Relaxed structures from a DFT study of these cases:
- an O vacancy with 2 N in place of 2 O beside it near the interface of amorphous SiO2 on amorphous InGaZnO4 (model 2)
- an O vacancy near the interface of amorphous SiO2 on amorphous InGaZnO4 (model 2)

They can include metastable forms and reference structures, such as a clean host or a free molecule. Learned potentials proposed many of the starting structures, and made any amorphous part.

A periodic cell (Ga20In20N2O147Si35Zn20, charge -1, net moment 1 μB), relaxed in r2SCAN:
244
Lattice="11 0 0 0 11 0 0 0 26.7144" pbc="T T T"
O 1.191 6.971 0.055
O 3.434 9.135 0.11
In 10.765 9.499 0.128
Zn 9.014 1.741 0.338
N 7.545 3.118 0.486
Zn 5.777 0.218 0.685
Zn 10.907 3.764 0.653
O 6.728 6.734 0.714
O 6.58 9.388 0.924
O 9.477 10.983 0.965
Zn 2.62 7.684 1.246
Ga 2.519 10.586 1.152
O 9.782 8.276 1.485
O 3.927 6.381 1.704
Zn 10.833 6.659 1.678
O 4.206 0.022 1.808
Zn 2.487 2.588 1.79
O 1.4 9.26 1.815
N 9.182 5.58 1.938
O 1.22 4.168 2.018
O 9.832 2.743 2.071
O 1.607 0.946 2.182
In 8.277 9.448 2.318
Zn 10.526 0.861 2.511
In 5.725 6.695 2.596
In 7.9 3.448 2.703
O 3.648 3.442 2.985
O 1.329 6.875 2.954
In 2.803 5.343 3.175
O 7.425 7.716 3.432
O 6.633 2.065 3.539
Ga 4.583 10.266 3.452
O 6.799 5.126 3.622
Ga 1.534 8.604 3.64
O 8.951 10.95 3.591
In 0.1 3.641 3.733
O 3.477 8.796 3.731
Ga 8.632 6.151 3.763
O 6.399 10.222 3.772
Zn 4.824 2.432 4.074
Zn 1.942 0.831 4.271
O 0.234 1.707 4.37
O 9.231 4.224 4.413
O 4.443 6.289 4.422
O 3.882 0.645 4.493
Ga 7.356 0.699 4.552
O 0.905 10.053 4.638
O 9.796 7.014 4.854
O 1.564 4.678 5.083
Zn 6.895 8.671 5.142
Zn 10.121 0.165 5.187
Ga 5.773 5.174 5.296
Ga 3.694 7.757 5.442
O 1.764 7.804 5.56
O 8.668 1.405 5.721
O 4.607 3.685 5.661
O 5.022 9.045 5.962
Ga 2.785 3.664 6.143
O 8.253 9.652 6.138
In 0.22 6.359 6.156
O 6.62 6.763 6.158
O 6.19 0.98 6.274
O 2.446 1.828 6.354
In 9.083 3.311 6.419
O 7.088 4.261 6.384
In 4.298 0.102 6.519
Ga 1.089 9.489 6.475
O 3.929 6.734 7.04
O 0.003 10.991 6.966
Zn 6.159 2.75 7.241
Zn 7.883 0.443 7.348
O 9.555 5.295 7.279
Ga 7.745 5.832 7.317
O 2.69 9.905 7.278
Ga 0.925 1.501 7.418
O 10.918 3.03 7.454
Zn 5.534 7.773 7.492
O 10.871 8.362 7.498
Ga 9.049 8.862 7.553
O 2.803 4.14 7.915
O 8.044 2.32 8.156
O 1.062 6.12 8.211
Ga 2.961 5.973 8.367
O 8.201 7.444 8.374
O 4.431 0.613 8.606
Zn 0.001 4.519 8.697
O 8.386 10.141 8.807
Zn 3.345 2.509 8.851
O 5.404 3.075 8.994
O 1.678 1.425 9.109
O 7.171 5.28 9.066
O 5.407 8.727 9.082
Ga 0.65 7.826 9.243
In 3.536 9.72 9.181
O 2.566 7.763 9.584
Ga 8.601 2.712 9.832
O 4.152 5.757 9.822
Ga 8.712 6.175 9.807
Ga 5.646 4.657 9.91
Zn 9.847 10.578 10.028
O 0.497 9.571 10.075
O 9.949 1.51 10.211
O 9.469 4.388 10.206
O 10.329 7.058 10.263
In 7.072 8.952 10.256
In 5.294 1.343 10.413
Ga 0.692 1.981 10.525
O 3.699 2.632 10.845
O 1.034 3.8 10.856
O 7.348 2.145 11.116
Ga 3.683 7.078 11.138
O 3.49 10.58 11.082
O 7.876 7.122 11.184
O 6.105 10.611 11.31
O 8.743 9.731 11.536
Ga 2.739 3.897 11.655
O 5.9 4.729 11.751
In 1.572 10.097 11.768
Zn 10.561 4.662 11.926
O 5.285 7.835 11.895
O 0.909 1.084 12.109
O 2.972 5.666 12.245
In 9.657 7.93 12.25
O 2.701 8.251 12.312
In 7.653 0.388 12.429
Zn 6.904 3.373 12.676
In 4.419 9.63 12.744
In 6.679 6.404 12.765
O 10.761 6.279 12.884
Zn 1.458 7.012 13.164
O 0.292 9.038 13.325
O 2.606 3.381 13.43
O 6.198 1.806 13.504
O 10.333 3.434 13.625
O 8.064 4.708 13.555
O 8.151 7.56 13.844
O 2.43 10.475 13.831
O 8.981 0.691 13.879
In 0.955 2.078 13.892
O 5.609 10.435 14.208
In 3.475 5.041 14.258
O 5.283 6.175 14.433
Si 1.133 9.82 14.508
Si 9.163 4.064 14.587
Si 5.621 0.953 14.764
O 0.162 0.026 15.041
O 2.162 6.45 15.073
O 4.159 1.492 15.231
Si 9.521 10.948 15.171
Si 8.153 8.074 15.374
O 8.95 9.464 15.374
O 8.293 2.996 15.452
O 1.639 2.435 15.742
Si 5.293 7.184 15.735
O 4.017 8.179 15.661
O 9.844 4.976 15.769
O 6.59 8.102 15.832
O 1.435 8.866 15.775
O 6.592 1.117 16.071
Si 3.166 2.359 16.14
Si 2.505 7.7 16.059
O 3.884 3.928 16.164
O 9.184 0.755 16.524
Si 7.981 1.826 16.513
O 8.856 7.196 16.518
O 5.09 6.163 16.983
Si 9.383 5.794 17.09
Si 4.645 4.682 17.44
O 2.506 7.385 17.632
O 3.167 1.861 17.669
O 5.914 3.837 17.887
O 8.223 5.033 17.928
O 7.977 2.387 18.028
O 10.547 6.125 18.165
O 0.725 0.693 18.372
Si 7.396 3.792 18.546
O 3.614 4.734 18.655
Si 2.002 1.669 18.768
O 1.382 3.09 19.228
Si 2.574 7.788 19.196
O 9.804 9.702 19.232
O 2.974 9.335 19.415
Si 10.817 10.964 19.519
Si 10.834 6.457 19.731
O 1.149 7.384 19.824
O 2.849 0.952 19.958
O 3.677 6.934 20
O 7.362 3.824 20.155
Si 3.758 5.336 20.161
O 9.928 1.065 20.329
O 0.047 5.024 20.485
O 9.688 7.364 20.453
Si 2.509 10.464 20.491
Si 1.203 3.886 20.628
Si 9.264 8.923 20.601
O 0.913 10.359 20.556
O 5.168 5.023 20.8
O 2.567 4.677 21.015
O 7.673 8.979 20.951
Si 6.508 4.399 21.417
O 0.965 2.734 21.733
O 7.755 0.49 21.834
Si 9.379 0.533 21.773
O 9.796 9.92 21.824
O 3.093 10.265 21.956
O 7.313 5.58 22.14
O 5.604 9.869 22.207
Si 7.198 9.976 22.178
O 6.085 3.221 22.431
O 10.015 1.46 22.928
Si 4.335 10.55 22.931
O 4.652 1.116 23.092
Si 0.427 2.235 23.166
O 9.524 4.991 23.35
O 8.784 7.413 23.428
Si 8.18 5.904 23.471
Si 5.29 2.494 23.625
O 7.745 9.71 23.682
O 1.348 1.252 24.079
O 0.432 3.532 24.102
O 4.015 3.367 24.176
O 0.82 6.058 24.32
Si 10.688 4.905 24.445
Si 8.785 8.696 24.429
O 3.971 9.9 24.353
O 7.368 5.562 24.797
O 6.304 2.25 24.864
O 3.01 7.428 24.857
O 10.2 9.288 24.872
Si 3.942 8.655 25.384
Si 1.93 6.375 25.458
O 5.47 8.138 25.514
Si 1.228 1.399 25.708
Si 3.519 3.59 25.701
O 2.712 4.971 25.842
O 8.079 8.22 25.814
O 10.115 4.871 25.97
O 2.499 2.375 26.245
O 10.884 2.076 26.278
O 1.44 10.916 26.328
Si 6.144 2.39 26.51
Si 6.675 8.128 26.58
O 4.812 3.405 26.678
In 8.063 5.182 26.683

A periodic cell (Ga20In20N2O147Si35Zn20, net moment 2 μB), relaxed in r2SCAN:
244
Lattice="11 0 0 0 11 0 0 0 26.7144" pbc="T T T"
O 1.184 7.013 0.054
O 3.503 9.171 0.149
In 10.79 9.472 0.129
Zn 9.058 1.727 0.341
N 7.558 3.096 0.473
Zn 10.948 3.745 0.653
O 6.715 6.735 0.718
Zn 5.77 0.097 0.764
O 6.662 9.401 0.873
O 9.501 10.966 0.972
Ga 2.517 10.605 1.153
Zn 2.631 7.697 1.258
O 9.785 8.251 1.48
O 3.933 6.383 1.687
Zn 10.855 6.655 1.704
O 4.212 0.126 1.814
O 1.402 9.273 1.805
Zn 2.499 2.582 1.85
N 9.194 5.578 1.936
O 1.228 4.163 2.034
O 9.819 2.748 2.052
O 1.617 0.948 2.188
In 8.321 9.43 2.349
Zn 10.534 0.862 2.528
In 5.718 6.694 2.603
In 7.916 3.444 2.746
O 3.723 3.479 2.925
O 1.359 6.89 2.936
In 2.818 5.347 3.177
O 7.426 7.717 3.427
O 6.624 2.039 3.487
Ga 4.577 10.29 3.475
O 6.803 5.127 3.618
Ga 1.533 8.616 3.644
O 8.951 10.957 3.595
O 3.479 8.817 3.692
O 6.399 10.229 3.727
In 0.102 3.658 3.752
Ga 8.624 6.149 3.771
Zn 4.829 2.449 4.077
Zn 1.931 0.847 4.331
O 0.213 1.711 4.342
O 9.223 4.23 4.409
O 4.447 6.306 4.411
O 3.882 0.667 4.498
Ga 7.348 0.702 4.553
O 0.902 10.068 4.636
O 9.849 7.013 4.783
O 1.579 4.683 5.06
Zn 6.895 8.677 5.143
Zn 10.105 0.17 5.203
Ga 5.765 5.186 5.306
Ga 3.693 7.769 5.438
O 1.77 7.819 5.542
O 4.594 3.697 5.642
O 8.66 1.428 5.709
O 5.022 9.06 5.93
Ga 2.777 3.674 6.147
O 6.623 6.774 6.144
O 8.263 9.66 6.12
In 0.208 6.384 6.171
O 6.192 0.988 6.254
O 2.416 1.837 6.321
In 9.08 3.324 6.439
O 7.078 4.268 6.38
In 4.303 0.112 6.532
Ga 1.087 9.504 6.478
O 0.003 0.007 6.963
O 3.936 6.737 7.024
Zn 6.168 2.755 7.256
O 9.548 5.314 7.254
Ga 7.737 5.843 7.32
O 2.695 9.907 7.268
Zn 7.887 0.459 7.353
Ga 0.918 1.518 7.429
O 10.928 3.057 7.442
Zn 5.533 7.783 7.486
O 10.865 8.369 7.479
Ga 9.04 8.876 7.559
O 2.807 4.154 7.912
O 8.044 2.331 8.156
O 1.058 6.127 8.198
Ga 2.962 5.995 8.366
O 8.192 7.452 8.365
O 4.428 0.628 8.602
Zn 0.012 4.525 8.722
O 8.379 10.154 8.8
Zn 3.348 2.533 8.866
O 5.402 3.083 8.995
O 1.686 1.442 9.105
O 7.171 5.285 9.059
O 5.406 8.757 9.058
Ga 0.647 7.838 9.242
In 3.527 9.732 9.186
O 2.564 7.765 9.564
Ga 8.597 2.713 9.842
O 4.162 5.775 9.81
Ga 8.706 6.182 9.81
Ga 5.646 4.666 9.913
Zn 9.833 10.58 10.041
O 0.497 9.585 10.058
O 9.956 1.514 10.183
O 9.466 4.393 10.199
O 10.321 7.07 10.25
In 7.05 8.952 10.272
In 5.288 1.351 10.423
Ga 0.693 1.982 10.527
O 3.699 2.646 10.849
O 1.027 3.807 10.839
O 7.346 2.142 11.118
Ga 3.685 7.077 11.139
O 3.478 10.59 11.081
O 7.869 7.123 11.183
O 6.09 10.616 11.306
O 8.728 9.732 11.534
Ga 2.725 3.9 11.661
O 5.905 4.733 11.748
In 1.56 10.098 11.767
Zn 10.552 4.654 11.934
O 5.286 7.849 11.882
O 0.903 1.088 12.11
O 2.978 5.666 12.242
In 9.647 7.932 12.256
O 2.694 8.249 12.295
In 7.624 0.378 12.452
Zn 6.905 3.377 12.679
In 6.673 6.406 12.772
In 4.401 9.633 12.75
O 10.757 6.28 12.869
Zn 1.456 7.008 13.159
O 0.289 9.038 13.316
O 2.582 3.385 13.431
O 6.185 1.817 13.505
O 10.324 3.433 13.623
O 8.059 4.71 13.561
O 8.144 7.561 13.844
O 2.429 10.462 13.828
O 8.975 0.68 13.879
In 0.939 2.074 13.903
O 5.619 10.443 14.191
In 3.466 5.033 14.264
O 5.27 6.176 14.428
Si 1.128 9.814 14.507
Si 9.158 4.063 14.592
Si 5.616 0.957 14.765
O 0.159 0.025 15.034
O 2.151 6.446 15.062
O 4.15 1.483 15.232
Si 9.518 10.938 15.172
Si 8.142 8.07 15.377
O 8.957 9.451 15.378
O 8.294 2.992 15.458
O 1.634 2.428 15.749
Si 5.281 7.185 15.732
O 4.002 8.178 15.658
O 9.842 4.976 15.771
O 6.574 8.111 15.821
O 1.42 8.858 15.774
O 6.589 1.115 16.069
Si 3.16 2.348 16.148
Si 2.491 7.692 16.056
O 3.877 3.919 16.169
O 9.181 0.745 16.524
Si 7.979 1.817 16.515
O 8.819 7.18 16.525
O 5.078 6.162 16.979
Si 9.38 5.791 17.095
Si 4.649 4.677 17.437
O 2.494 7.363 17.626
O 3.163 1.841 17.674
O 5.928 3.838 17.866
O 7.975 2.37 18.034
O 8.246 5.015 17.956
O 10.549 6.144 18.157
O 0.712 0.689 18.384
Si 7.398 3.778 18.545
O 3.636 4.712 18.669
Si 1.998 1.656 18.774
O 1.385 3.083 19.224
Si 2.572 7.772 19.187
O 9.784 9.704 19.245
O 2.965 9.322 19.397
Si 10.805 10.96 19.529
Si 10.832 6.456 19.727
O 1.155 7.369 19.834
O 2.836 0.935 19.971
O 3.686 6.925 19.99
O 7.335 3.801 20.157
Si 3.756 5.329 20.168
O 9.922 1.056 20.356
O 0.03 5.015 20.473
O 9.69 7.36 20.461
Si 2.497 10.439 20.481
Si 1.194 3.886 20.616
Si 9.261 8.917 20.612
O 0.902 10.339 20.559
O 5.147 5.007 20.853
O 2.551 4.682 21.013
O 7.67 8.969 20.976
Si 6.498 4.373 21.422
O 0.958 2.734 21.725
Si 9.385 0.522 21.8
O 9.793 9.906 21.847
O 7.761 0.476 21.895
O 3.085 10.205 21.945
O 7.316 5.534 22.165
O 5.611 9.869 22.248
Si 7.207 9.956 22.209
O 6.095 3.192 22.455
Si 4.311 10.53 22.921
O 10.024 1.459 22.952
O 4.572 1.115 23.05
Si 0.442 2.233 23.16
O 9.541 4.93 23.36
O 8.804 7.349 23.442
Si 8.197 5.841 23.483
Si 5.23 2.467 23.587
O 7.751 9.652 23.71
O 1.363 1.24 24.066
O 0.496 3.53 24.108
O 4.006 3.387 24.164
O 0.816 6.08 24.315
Si 10.721 4.89 24.44
Si 8.811 8.64 24.427
O 3.967 9.93 24.374
O 7.396 5.471 24.822
O 6.213 2.143 24.872
O 3.01 7.464 24.885
O 10.214 9.247 24.881
Si 3.955 8.682 25.4
Si 1.915 6.411 25.457
O 5.486 8.156 25.502
Si 1.242 1.388 25.691
Si 3.471 3.612 25.673
O 2.687 4.995 25.836
O 8.111 8.121 25.808
O 10.158 4.856 25.974
O 2.508 2.376 26.227
O 10.899 2.066 26.269
O 1.462 10.91 26.317
Si 6.151 2.586 26.433
Si 6.698 8.107 26.556
O 4.793 3.464 26.654
In 8.149 5.258 26.709

A periodic cell (Ga20In20N2O147Si35Zn20), relaxed in r2SCAN:
244
Lattice="11 0 0 0 11 0 0 0 26.7144" pbc="T T T"
Si 6.407 8.196 0.029
O 3.368 9.179 0.08
In 10.939 9.26 0.126
Zn 9.007 1.505 0.339
In 8.833 6.301 0.343
N 7.201 2.494 0.462
O 6.802 6.689 0.553
Zn 10.737 3.794 0.771
O 9.591 10.741 0.946
Ga 2.599 10.652 1.08
Zn 2.591 7.623 1.179
Zn 5.844 1.456 1.413
O 9.681 8.006 1.357
O 6.187 8.978 1.434
O 3.985 6.399 1.638
O 4.371 0.279 1.67
Zn 2.467 2.634 1.751
O 1.417 9.326 1.793
O 9.749 2.517 2.009
O 1.205 4.152 2.063
N 9.261 5.29 2.115
O 1.705 0.946 2.166
In 8.24 9.404 2.287
Zn 10.615 0.758 2.472
In 7.932 3.53 2.493
Zn 10.702 6.699 2.552
In 5.761 6.848 2.554
O 3.827 3.454 2.763
O 1.539 6.962 2.908
In 2.905 5.311 3.124
O 6.609 2.02 3.294
Ga 4.695 10.346 3.282
O 7.534 7.671 3.502
O 8.994 10.897 3.547
O 6.748 5.122 3.596
Ga 1.71 8.71 3.612
O 3.605 8.894 3.635
In 0.005 3.65 3.716
Ga 8.536 5.984 3.834
O 6.462 10.258 3.788
Zn 4.816 2.474 4.085
Zn 1.998 0.888 4.278
O 0.263 1.714 4.307
O 3.951 0.668 4.417
O 4.474 6.36 4.375
Ga 7.409 0.746 4.473
O 9.155 4.134 4.498
O 10.071 6.834 4.52
O 0.978 10.099 4.614
O 1.581 4.699 5.034
Zn 10.157 0.199 5.149
Zn 6.93 8.7 5.15
Ga 5.765 5.217 5.284
Ga 3.76 7.787 5.433
O 1.845 7.858 5.518
O 4.563 3.747 5.563
O 8.68 1.415 5.668
O 5.07 9.062 5.971
Ga 2.767 3.697 6.126
In 0.301 6.372 6.129
O 6.671 6.787 6.134
O 8.313 9.646 6.135
O 6.209 1.054 6.205
O 2.449 1.851 6.291
O 7.048 4.284 6.407
In 4.346 0.115 6.464
In 9.084 3.315 6.455
Ga 1.127 9.531 6.452
O 0.027 0.024 6.932
O 3.994 6.73 7.015
O 9.578 5.362 7.198
O 2.728 9.951 7.249
Zn 7.902 0.439 7.295
Zn 6.195 2.75 7.28
Ga 7.751 5.842 7.329
Ga 0.949 1.531 7.402
O 10.947 3.068 7.442
O 10.904 8.374 7.443
Zn 5.581 7.791 7.502
Ga 9.081 8.886 7.584
O 2.839 4.166 7.894
O 8.073 2.32 8.147
O 1.1 6.145 8.18
Ga 3.004 6.005 8.353
O 8.213 7.464 8.373
O 4.48 0.65 8.566
Zn 0.028 4.557 8.695
Zn 3.38 2.542 8.84
O 8.403 10.175 8.802
O 5.431 3.104 9.008
O 1.712 1.463 9.085
O 7.205 5.295 9.077
O 5.432 8.761 9.081
Ga 0.685 7.865 9.223
In 3.565 9.768 9.159
O 2.598 7.799 9.547
Ga 8.622 2.738 9.832
O 4.186 5.799 9.81
Ga 8.735 6.217 9.816
Ga 5.67 4.689 9.921
O 0.526 9.619 10.037
Zn 9.862 10.617 10.032
O 9.985 1.549 10.184
O 9.5 4.422 10.177
O 10.352 7.111 10.235
In 7.078 8.992 10.284
In 5.294 1.365 10.42
Ga 0.726 2.024 10.506
O 3.708 2.67 10.835
O 1.055 3.846 10.832
O 7.369 2.181 11.115
Ga 3.717 7.124 11.127
O 3.516 10.631 11.061
O 7.901 7.16 11.193
O 6.119 10.652 11.332
O 8.757 9.78 11.537
Ga 2.757 3.944 11.645
In 1.591 10.146 11.747
O 5.911 4.775 11.758
Zn 10.58 4.689 11.925
O 5.312 7.887 11.897
O 0.931 1.136 12.096
O 3.001 5.713 12.232
In 9.674 7.978 12.255
O 2.72 8.303 12.283
In 7.666 0.434 12.451
Zn 6.911 3.412 12.674
In 6.702 6.447 12.781
In 4.432 9.685 12.751
O 10.783 6.321 12.854
Zn 1.487 7.042 13.126
O 0.294 9.104 13.293
O 2.619 3.427 13.419
O 6.21 1.856 13.519
O 8.076 4.75 13.54
O 10.341 3.475 13.628
O 2.427 10.528 13.817
O 8.986 0.771 13.901
In 0.973 2.12 13.891
O 8.172 7.618 13.856
O 5.611 10.494 14.23
In 3.499 5.073 14.255
O 5.297 6.216 14.443
Si 1.125 9.874 14.49
Si 9.167 4.111 14.583
Si 5.633 1.013 14.789
O 2.17 6.486 15.026
O 0.16 0.076 15.05
Si 9.517 0.029 15.2
O 4.17 1.555 15.25
Si 8.161 8.143 15.384
O 8.925 9.552 15.391
O 8.29 3.072 15.481
O 1.652 2.492 15.743
O 9.836 5.048 15.747
Si 5.298 7.23 15.743
O 4.013 8.215 15.662
O 1.427 8.899 15.74
O 6.596 8.147 15.837
Si 2.493 7.73 16.022
O 6.598 1.196 16.103
Si 3.172 2.413 16.164
O 3.888 3.984 16.201
O 8.885 7.28 16.53
O 9.188 0.845 16.555
Si 7.979 1.916 16.559
O 5.098 6.219 16.998
Si 9.375 5.853 17.072
Si 4.633 4.753 17.477
O 2.451 7.381 17.588
O 3.165 1.909 17.692
O 8.19 5.128 17.913
O 5.884 3.914 17.99
O 7.964 2.498 18.079
O 10.555 6.106 18.148
O 0.698 0.807 18.415
Si 7.385 3.912 18.6
O 3.596 4.838 18.689
Si 2.014 1.733 18.805
Si 2.487 7.858 19.129
O 9.865 9.725 19.152
O 1.429 3.167 19.264
O 2.825 9.425 19.269
Si 10.785 0.037 19.523
Si 10.806 6.474 19.705
O 1.076 7.458 19.791
O 2.855 0.986 19.989
O 3.595 7.069 19.991
O 7.372 4.062 20.226
Si 3.73 5.48 20.176
O 9.788 1.031 20.359
O 9.616 7.357 20.387
Si 2.464 10.486 20.45
O 0.051 5.077 20.512
Si 9.255 8.935 20.471
O 0.871 10.491 20.605
Si 1.227 3.959 20.657
O 7.644 9.047 20.719
O 5.172 5.285 20.814
O 2.581 4.767 21.056
Si 6.379 4.465 21.459
O 0.954 2.795 21.744
Si 9.377 0.441 21.829
O 9.783 9.83 21.766
O 3.087 10.072 21.858
O 7.777 0.337 22.11
Si 7.199 9.796 22.11
O 5.811 3.144 22.181
O 5.609 9.806 22.207
O 6.992 5.431 22.623
Si 4.29 10.476 22.837
O 4.438 1.071 22.867
O 10.068 1.384 22.941
Si 0.42 2.266 23.165
Si 5.039 2.442 23.407
O 7.772 9.013 23.403
O 9.328 4.996 23.499
O 3.816 3.366 23.995
Si 7.854 5.423 23.983
O 1.384 1.355 24.095
O 0.316 3.576 24.083
O 0.703 6.14 24.182
O 4 9.966 24.328
Si 10.629 4.962 24.455
O 6.082 2.192 24.634
O 2.919 7.579 24.646
Si 8.494 8.495 24.731
O 8.145 6.845 24.765
O 10.023 8.795 25.008
O 7.231 4.48 25.158
Si 1.845 6.537 25.273
Si 3.855 8.718 25.335
Si 3.448 3.743 25.537
O 5.305 8.046 25.583
Si 1.235 1.488 25.725
O 2.627 5.124 25.657
Si 6.393 3.239 25.86
O 10.161 4.993 26.016
O 7.664 8.973 26.054
O 2.508 2.527 26.23
O 10.86 2.113 26.289
O 4.883 3.759 26.326
O 1.475 10.992 26.298
O 1.171 7.239 26.564

A periodic cell (Ga20In20N2O147Si35Zn20, charge +1, net moment 1 μB), relaxed in r2SCAN:
244
Lattice="11 0 0 0 11 0 0 0 26.7144" pbc="T T T"
Si 6.418 8.144 0.037
O 3.374 9.158 0.086
In 10.942 9.284 0.131
In 8.903 6.336 0.223
Zn 8.978 1.53 0.342
N 7.18 2.515 0.489
O 6.878 6.656 0.575
Zn 10.871 3.715 0.68
O 9.587 10.774 0.96
Ga 2.602 10.634 1.079
Zn 2.58 7.609 1.172
Zn 5.819 1.456 1.416
O 9.656 8.003 1.353
O 6.184 8.924 1.445
O 3.988 6.395 1.638
O 4.369 0.26 1.675
Zn 2.483 2.618 1.757
O 1.409 9.316 1.795
O 9.723 2.671 1.977
O 1.7 0.943 2.149
O 1.192 4.152 2.061
N 9.197 5.426 2.133
In 8.207 9.411 2.306
Zn 10.582 0.796 2.469
In 7.852 3.534 2.52
In 5.76 6.849 2.564
Zn 10.677 6.773 2.605
O 3.826 3.455 2.761
O 1.527 6.956 2.908
In 2.908 5.314 3.125
O 6.575 2.006 3.311
Ga 4.689 10.335 3.293
O 7.544 7.655 3.52
O 8.967 10.921 3.535
O 6.748 5.114 3.609
Ga 1.718 8.703 3.621
O 3.607 8.879 3.636
In 0.049 3.64 3.756
O 6.461 10.243 3.784
Ga 8.503 5.99 3.968
Zn 4.782 2.458 4.103
O 0.22 1.677 4.247
Zn 1.978 0.868 4.292
O 3.942 0.65 4.427
O 9.154 4.139 4.445
O 4.475 6.353 4.37
Ga 7.383 0.747 4.502
O 10.065 6.841 4.548
O 0.968 10.083 4.617
O 1.576 4.691 5.023
Zn 10.123 0.152 5.157
Zn 6.937 8.706 5.171
Ga 5.735 5.207 5.309
Ga 3.762 7.775 5.443
O 1.851 7.844 5.52
O 4.54 3.74 5.565
O 8.685 1.427 5.664
O 5.079 9.046 5.971
Ga 2.748 3.687 6.138
O 6.687 6.772 6.112
O 8.354 9.646 6.115
O 6.221 1.034 6.202
O 2.404 1.847 6.246
In 0.295 6.38 6.172
O 7.044 4.268 6.394
In 4.359 0.094 6.475
In 9.089 3.319 6.46
Ga 1.128 9.526 6.46
O 0.022 0.017 6.926
O 4.018 6.693 7.003
O 9.568 5.354 7.147
O 2.735 9.935 7.245
Zn 7.933 0.444 7.316
Zn 6.211 2.733 7.296
Ga 7.751 5.831 7.331
Ga 0.938 1.524 7.405
O 10.962 3.081 7.425
O 10.911 8.362 7.441
Zn 5.591 7.772 7.509
Ga 9.085 8.879 7.591
O 2.828 4.157 7.901
O 8.083 2.32 8.147
O 1.103 6.129 8.19
Ga 3.012 6.006 8.36
O 8.215 7.447 8.356
O 4.48 0.649 8.559
Zn 3.387 2.539 8.85
Zn 0.106 4.507 8.76
O 8.406 10.164 8.798
O 5.432 3.096 9.009
O 1.719 1.458 9.073
O 7.214 5.278 9.07
O 5.439 8.767 9.067
Ga 0.692 7.863 9.235
In 3.566 9.764 9.167
O 2.607 7.786 9.531
Ga 8.629 2.726 9.842
O 4.205 5.799 9.802
Ga 8.743 6.205 9.817
Ga 5.68 4.679 9.926
O 0.536 9.619 10.03
Zn 9.854 10.6 10.052
O 9.999 1.536 10.156
O 9.509 4.412 10.172
O 10.349 7.113 10.227
In 7.058 8.972 10.314
In 5.294 1.358 10.432
Ga 0.737 2.001 10.508
O 3.706 2.664 10.835
O 1.056 3.841 10.792
O 7.374 2.166 11.114
Ga 3.732 7.111 11.131
O 3.517 10.628 11.062
O 7.904 7.14 11.19
O 6.113 10.646 11.332
O 8.748 9.764 11.54
Ga 2.752 3.939 11.644
O 5.921 4.764 11.756
In 1.592 10.136 11.752
Zn 10.578 4.668 11.934
O 5.33 7.889 11.884
O 0.935 1.128 12.098
O 3.013 5.702 12.227
In 9.675 7.964 12.264
O 2.729 8.291 12.271
In 7.648 0.413 12.476
Zn 6.923 3.402 12.676
O 10.796 6.31 12.838
In 6.709 6.432 12.789
In 4.426 9.675 12.763
Zn 1.496 7.033 13.131
O 0.304 9.089 13.29
O 2.594 3.426 13.412
O 6.208 1.853 13.517
O 8.085 4.742 13.534
O 10.344 3.465 13.623
O 2.439 10.506 13.814
O 8.999 0.761 13.892
In 0.966 2.105 13.905
O 8.18 7.605 13.854
O 5.637 10.489 14.215
In 3.496 5.055 14.263
O 5.294 6.207 14.433
Si 1.132 9.859 14.492
Si 9.171 4.102 14.584
Si 5.64 1.006 14.789
O 0.169 0.068 15.04
O 2.174 6.479 15.026
Si 9.524 0.019 15.195
O 4.171 1.534 15.245
Si 8.167 8.133 15.384
O 8.934 9.541 15.38
O 8.295 3.061 15.476
O 1.662 2.478 15.748
O 9.841 5.041 15.743
Si 5.3 7.22 15.737
O 4.017 8.208 15.654
O 1.429 8.888 15.743
O 6.599 8.136 15.827
Si 2.499 7.722 16.026
O 6.604 1.188 16.1
Si 3.182 2.394 16.168
O 3.9 3.965 16.197
O 9.196 0.835 16.548
O 8.889 7.271 16.53
Si 7.987 1.906 16.557
O 5.101 6.205 16.988
Si 9.382 5.844 17.072
Si 4.641 4.739 17.474
O 2.465 7.378 17.592
O 3.183 1.888 17.695
O 8.202 5.117 17.917
O 5.894 3.905 17.99
O 7.974 2.487 18.076
O 10.568 6.097 18.142
O 0.717 0.783 18.412
Si 7.395 3.9 18.598
O 3.601 4.825 18.683
Si 2.03 1.712 18.806
Si 2.498 7.846 19.136
O 9.882 9.706 19.149
O 1.437 3.147 19.257
O 2.837 9.412 19.29
Si 10.799 0.02 19.519
Si 10.816 6.46 19.7
O 1.087 7.442 19.794
O 2.865 0.973 20
O 3.605 7.053 19.994
O 7.381 4.041 20.227
Si 3.734 5.462 20.171
O 9.797 1.015 20.351
O 9.624 7.339 20.387
O 0.056 5.059 20.506
Si 9.266 8.917 20.462
Si 2.47 10.475 20.465
Si 1.233 3.944 20.644
O 0.877 10.483 20.615
O 7.652 9.031 20.705
O 5.174 5.258 20.813
O 2.586 4.749 21.051
Si 6.382 4.44 21.452
O 0.959 2.784 21.739
Si 9.383 0.424 21.817
O 9.782 9.812 21.764
O 3.081 10.069 21.884
O 7.781 0.327 22.099
Si 7.202 9.787 22.085
O 5.821 3.124 22.189
O 5.613 9.795 22.181
O 6.991 5.412 22.621
Si 4.304 10.451 22.843
O 4.452 1.046 22.91
O 10.074 1.362 22.937
Si 0.429 2.238 23.148
Si 5.048 2.428 23.416
O 7.764 9.006 23.393
O 9.323 4.948 23.51
O 3.82 3.356 23.997
Si 7.851 5.403 23.974
O 1.394 1.323 24.08
O 0.332 3.54 24.09
O 0.687 6.125 24.182
O 4.053 9.913 24.336
Si 10.638 4.925 24.439
O 6.089 2.201 24.655
O 2.909 7.555 24.659
Si 8.485 8.5 24.718
O 8.175 6.833 24.751
O 10.01 8.785 25.036
O 7.231 4.494 25.179
Si 1.828 6.521 25.277
Si 3.868 8.678 25.346
Si 3.439 3.732 25.532
O 5.293 7.956 25.623
Si 1.251 1.45 25.703
O 2.595 5.1 25.668
Si 6.38 3.256 25.872
O 10.184 4.948 26.018
O 7.644 8.953 26.046
O 2.503 2.505 26.225
O 10.867 2.06 26.281
O 4.867 3.766 26.336
O 1.481 10.957 26.286
O 1.146 7.222 26.567
